Relaxed structures: Pnma PdSi(101) on Pm-3m KTaO3(110)

4 cells of PdSi(101) on 5 of KTaO3(110), with [010] along [1-11]; the film is strained by +3.3% and −4.4% in the plane and +0.3% along its normal. The learned potential PET-MAD placed the film on the substrate, for up to three pairs of terminations. DFT then relaxed up to 6 Å on each side of the interface, with the rest of the substrate held and the rest of the film rigid, and the same atoms of each slab alone.

The interface (35 K, 105 O, 48 Pd, 48 Si and 35 Ta atoms), relaxed in r2SCAN+rVV10:
271
Lattice="3.982 5.6315 0 -11.9461 11.2629 0 0 0 46.08" pbc="T T F"
O -1.989 3.974 6.856
O 1.993 3.974 6.856
O -9.953 9.606 6.856
O -5.971 9.606 6.856
O -1.989 9.606 6.856
K -3.983 5.551 7.623
K -0.001 5.551 7.623
K -7.966 11.183 7.623
K -3.983 11.183 7.623
K -7.966 16.814 7.623
O 0 2.581 8.211
O -7.964 8.213 8.211
O -3.982 8.213 8.211
O 0 8.213 8.211
O -7.964 13.844 8.211
Ta -1.999 2.902 8.291
Ta 1.983 2.902 8.291
Ta -5.981 8.534 8.291
Ta -1.999 8.534 8.291
Ta -5.981 14.165 8.291
O -5.972 6.767 9.406
O -1.99 6.767 9.406
O 1.992 6.767 9.406
O -9.954 12.398 9.406
O -5.972 12.398 9.406
O -1.994 4.091 9.694
O 1.988 4.091 9.694
O -9.958 9.723 9.694
O -5.976 9.723 9.694
O -1.994 9.723 9.694
K -0.002 2.818 11.034
O -3.982 5.622 11.017
O 0 5.622 11.017
Ta -5.974 5.68 10.98
Ta -1.992 5.68 10.98
Ta 1.99 5.68 10.98
K -7.965 8.449 11.034
K -3.983 8.449 11.034
K -0.002 8.449 11.034
Ta -9.956 11.311 10.98
O -7.964 11.254 11.017
Ta -5.974 11.311 10.98
O -3.982 11.254 11.017
K -7.965 14.081 11.034
O -7.964 16.885 11.017
O -1.991 4.224 12.395
O 1.991 4.224 12.395
O -5.973 7.039 12.395
O -1.991 7.039 12.395
O 1.991 7.039 12.395
O -9.955 9.855 12.395
O -5.973 9.855 12.395
O -1.991 9.855 12.395
O -9.955 12.671 12.395
O -5.973 12.671 12.395
K 0 0 13.803
Ta -1.991 2.816 13.803
O 0 2.816 13.803
Ta 1.991 2.816 13.803
K -3.982 5.631 13.803
K 0 5.631 13.803
O -7.964 8.447 13.803
Ta -5.973 8.447 13.803
O -3.982 8.447 13.803
Ta -1.991 8.447 13.803
O 0 8.447 13.803
K -7.964 11.263 13.803
K -3.982 11.263 13.803
O -7.964 14.079 13.803
Ta -5.973 14.079 13.803
O -1.991 4.224 15.21
O 1.991 4.224 15.21
O -5.973 7.039 15.21
O -1.991 7.039 15.21
O 1.991 7.039 15.21
O -9.955 9.855 15.21
O -5.973 9.855 15.21
O -1.991 9.855 15.21
O -9.955 12.671 15.21
O -5.973 12.671 15.21
O 0 0 16.618
K 0 2.816 16.618
Ta -5.973 5.631 16.618
O -3.982 5.631 16.618
Ta -1.991 5.631 16.618
O 0 5.631 16.618
Ta 1.991 5.631 16.618
K -7.964 8.447 16.618
K -3.982 8.447 16.618
K 0 8.447 16.618
Ta -9.955 11.263 16.618
O -7.964 11.263 16.618
Ta -5.973 11.263 16.618
O -3.982 11.263 16.618
K -7.964 14.079 16.618
O -1.991 4.224 18.026
O 1.991 4.224 18.026
O -5.973 7.039 18.026
O -1.991 7.039 18.026
O 1.991 7.039 18.026
O -9.955 9.855 18.026
O -5.973 9.855 18.026
O -1.991 9.855 18.026
O -9.955 12.671 18.026
O -5.973 12.671 18.026
K 0 0 19.434
Ta -1.991 2.816 19.434
O 0 2.816 19.434
Ta 1.991 2.816 19.434
K -3.982 5.631 19.434
K 0 5.631 19.434
O -7.964 8.447 19.434
Ta -5.973 8.447 19.434
O -3.982 8.447 19.434
Ta -1.991 8.447 19.434
O 0 8.447 19.434
K -7.964 11.263 19.434
K -3.982 11.263 19.434
O -7.964 14.079 19.434
Ta -5.973 14.079 19.434
O 1.996 4.21 20.832
O -1.996 4.19 20.867
O -1.992 7.032 20.909
O 1.987 7.036 20.914
O -5.976 7.057 20.912
O -9.953 9.829 20.86
O -5.97 9.848 20.856
O -2.001 9.844 20.852
O -9.954 12.672 20.92
O -5.973 12.678 20.923
K -0.037 2.801 22.156
Ta 1.982 5.631 22.228
K -7.937 8.412 22.23
K -3.979 8.423 22.233
K -0.023 8.437 22.2
Ta -9.949 11.248 22.213
O -7.962 11.209 22.247
Ta -5.966 11.243 22.237
K -7.943 14.034 22.17
O -3.989 5.591 22.266
Ta -2.004 5.648 22.262
O -0.001 5.58 22.264
Ta -5.973 5.67 22.279
O -3.995 11.24 22.273
O -7.957 16.857 22.265
O 2.012 3.961 23.477
O -1.99 4.083 23.641
O -9.977 9.657 23.596
O -5.972 9.697 23.6
O -2.007 9.715 23.58
O -5.987 6.819 23.848
O -2.013 6.787 23.836
O 1.979 6.647 23.893
O -9.896 12.291 23.88
O -5.997 12.395 23.886
Ta -9.983 13.995 24.81
O 0.028 2.477 24.865
Ta -2.01 2.751 24.924
Ta -5.971 14.032 24.906
O 0.005 8.195 24.98
Ta -5.952 8.546 25.038
Ta -1.987 8.516 24.968
O -8.001 8.281 25.09
O -3.982 8.271 25.105
O -7.995 13.857 25.054
K -0.133 5.51 25.364
K -8.003 16.724 25.379
K -3.888 5.52 25.512
K -3.891 11.21 25.632
K -8.03 11.172 25.675
O 1.796 3.931 26.289
O -1.834 9.626 26.386
O -6 9.731 26.416
O -1.811 3.584 26.516
O -6.102 15.096 26.526
Si 1.493 3.899 27.93
Si -6.128 15.037 28.213
Pd -5.871 10.647 28.523
Pd -0.863 3.74 28.555
Pd 0.995 6.264 28.637
Pd -3.557 7.037 28.6
Pd -8.123 7.969 28.647
Pd -1.462 10.039 28.59
Si -6.007 6.761 28.651
Pd -10.307 11.819 28.675
Pd -8.466 14.131 28.704
Si 3.307 5.381 28.776
Si -3.821 9.415 28.851
Si -1.085 7.516 29.078
Si -3.015 4.782 29.334
Si -7.925 11.849 29.263
Si -2.254 2.443 30.104
Si -5.366 12.303 30.13
Si -7.292 9.56 30.151
Si -0.326 5.232 30.27
Si -4.407 7.602 30.779
Si -2.378 10.49 30.753
Si -9.297 14.665 30.845
Si -11.314 11.845 30.853
Pd -0.386 9.12 31.029
Pd 0.218 2.904 31.095
Pd 2.195 5.712 31.119
Pd -2.279 6.458 31.123
Pd -6.797 7.181 31.071
Pd -4.821 9.949 31.074
Pd -9.225 10.701 31.189
Pd -7.259 13.424 31.178
Pd -2.255 2.42 32.631
Pd -4.748 5.942 32.628
Pd -2.757 8.81 32.644
Pd -0.27 5.201 32.695
Pd -7.207 9.453 32.668
Pd -5.226 12.247 32.656
Pd -9.735 13.031 32.693
Pd -7.712 15.809 32.661
Si -2.715 4.736 32.868
Si -0.705 7.56 32.916
Si -7.676 11.786 32.911
Si -5.671 14.592 32.873
Si 0.18 2.881 33.508
Si 2.171 5.696 33.508
Si -6.789 7.104 33.508
Si -4.798 9.92 33.508
Si -4.094 7.605 34.368
Si -2.103 10.421 34.368
Si -11.062 11.829 34.368
Si -9.071 14.644 34.368
Si -1.225 5.744 34.944
Si 0.766 8.559 34.944
Si -8.193 9.967 34.944
Si -6.202 12.783 34.944
Pd -1.17 1.7 35.207
Pd 0.821 4.516 35.207
Pd -3.67 5.263 35.202
Pd -1.679 8.078 35.202
Pd -6.148 8.739 35.207
Pd -4.157 11.555 35.207
Pd -8.647 12.302 35.202
Pd -6.656 15.118 35.202
Pd -1.597 4.074 36.724
Pd 0.394 6.889 36.724
Pd -8.565 8.297 36.724
Pd -6.574 11.113 36.724
Pd -4.109 7.568 36.764
Pd -2.118 10.383 36.764
Pd -11.077 11.791 36.764
Pd -9.086 14.607 36.764
Si 0.471 2.854 37.1
Si 2.462 5.669 37.1
Si -6.497 7.077 37.1
Si -4.506 9.893 37.1
Si -3.606 5.204 37.675
Si -1.615 8.02 37.675
Si -8.584 12.244 37.675
Si -6.593 15.059 37.675
Si -2.862 2.888 38.581
Si -0.871 5.703 38.581
Si -7.839 9.927 38.581
Si -5.848 12.743 38.581
Si -0.036 0.961 39.155
Pd -0.458 3.34 39.232
Si 1.955 3.777 39.155
Pd 1.533 6.155 39.232
Pd -2.926 6.834 39.231
Pd -7.426 7.563 39.232
Si -5.013 8 39.155
Pd -0.935 9.65 39.231
Pd -5.435 10.379 39.232
Si -3.022 10.816 39.155
Pd -9.895 11.058 39.231
Pd -7.904 13.874 39.231

The strained slab of Pnma PdSi(101) alone (48 Pd and 48 Si atoms), relaxed in r2SCAN+rVV10:
96
Lattice="3.982 5.6315 0 -11.9461 11.2629 0 0 0 24" pbc="T T F"
Pd -1.028 3.628 6.703
Pd 0.966 6.447 6.703
Pd -3.538 7.126 6.674
Pd -7.998 7.856 6.704
Pd -1.537 9.949 6.674
Pd -6 10.671 6.702
Pd -10.49 11.356 6.674
Pd -8.508 14.167 6.675
Si 1.048 2.46 6.762
Si 3.043 5.276 6.76
Si -5.923 6.683 6.76
Si -3.925 9.497 6.759
Si -3.087 4.771 7.303
Si -1.097 7.591 7.308
Si -8.064 11.809 7.299
Si -6.08 14.628 7.305
Si -2.352 2.454 8.246
Si -0.358 5.269 8.242
Si -7.325 9.495 8.245
Si -5.336 12.31 8.246
Si -4.422 7.623 8.83
Si -2.433 10.437 8.828
Si -11.391 11.844 8.828
Si -9.402 14.661 8.83
Pd 0.155 2.908 9.17
Pd 2.15 5.726 9.169
Pd -2.363 6.402 9.191
Pd -6.811 7.134 9.169
Pd -0.37 9.223 9.194
Pd -4.822 9.95 9.171
Pd -9.329 10.63 9.194
Pd -7.342 13.441 9.193
Pd -2.28 2.393 10.732
Pd -0.286 5.211 10.731
Pd -4.778 5.96 10.731
Pd -2.788 8.774 10.73
Pd -7.256 9.434 10.732
Pd -5.264 12.251 10.732
Pd -9.757 13 10.732
Pd -7.766 15.814 10.731
Si -2.735 4.73 10.976
Si -0.745 7.546 10.974
Si -7.713 11.769 10.976
Si -5.723 14.586 10.973
Si 0.147 2.87 11.574
Si 2.138 5.686 11.574
Si -6.821 7.094 11.574
Si -4.83 9.909 11.574
Si -4.127 7.595 12.434
Si -2.136 10.41 12.434
Si -11.095 11.818 12.434
Si -9.104 14.634 12.434
Si -1.258 5.733 13.009
Si 0.733 8.549 13.009
Si -8.226 9.957 13.009
Si -6.235 12.773 13.009
Pd -1.203 1.69 13.272
Pd 0.788 4.505 13.272
Pd -3.702 5.252 13.267
Pd -1.711 8.068 13.267
Pd -6.18 8.729 13.272
Pd -4.189 11.545 13.272
Pd -8.68 12.291 13.267
Pd -6.689 15.107 13.267
Pd -1.63 4.063 14.789
Pd 0.361 6.879 14.789
Pd -4.142 7.557 14.83
Pd -8.598 8.287 14.789
Pd -2.151 10.373 14.83
Pd -6.607 11.102 14.789
Pd -11.11 11.781 14.83
Pd -9.119 14.597 14.83
Si 0.438 2.843 15.165
Si 2.429 5.659 15.165
Si -6.53 7.067 15.165
Si -4.539 9.882 15.165
Si -3.639 5.194 15.74
Si -1.648 8.009 15.74
Si -8.617 12.233 15.74
Si -6.626 15.049 15.74
Si -2.894 2.877 16.647
Si -0.903 5.693 16.647
Si -7.872 9.916 16.647
Si -5.881 12.732 16.647
Si -0.069 0.95 17.221
Si 1.922 3.766 17.221
Si -5.046 7.99 17.221
Si -3.055 10.806 17.221
Pd -0.491 3.329 17.297
Pd 1.5 6.145 17.297
Pd -2.959 6.824 17.297
Pd -7.459 7.553 17.297
Pd -0.968 9.64 17.297
Pd -5.468 10.369 17.297
Pd -9.928 11.047 17.297
Pd -7.937 13.863 17.297
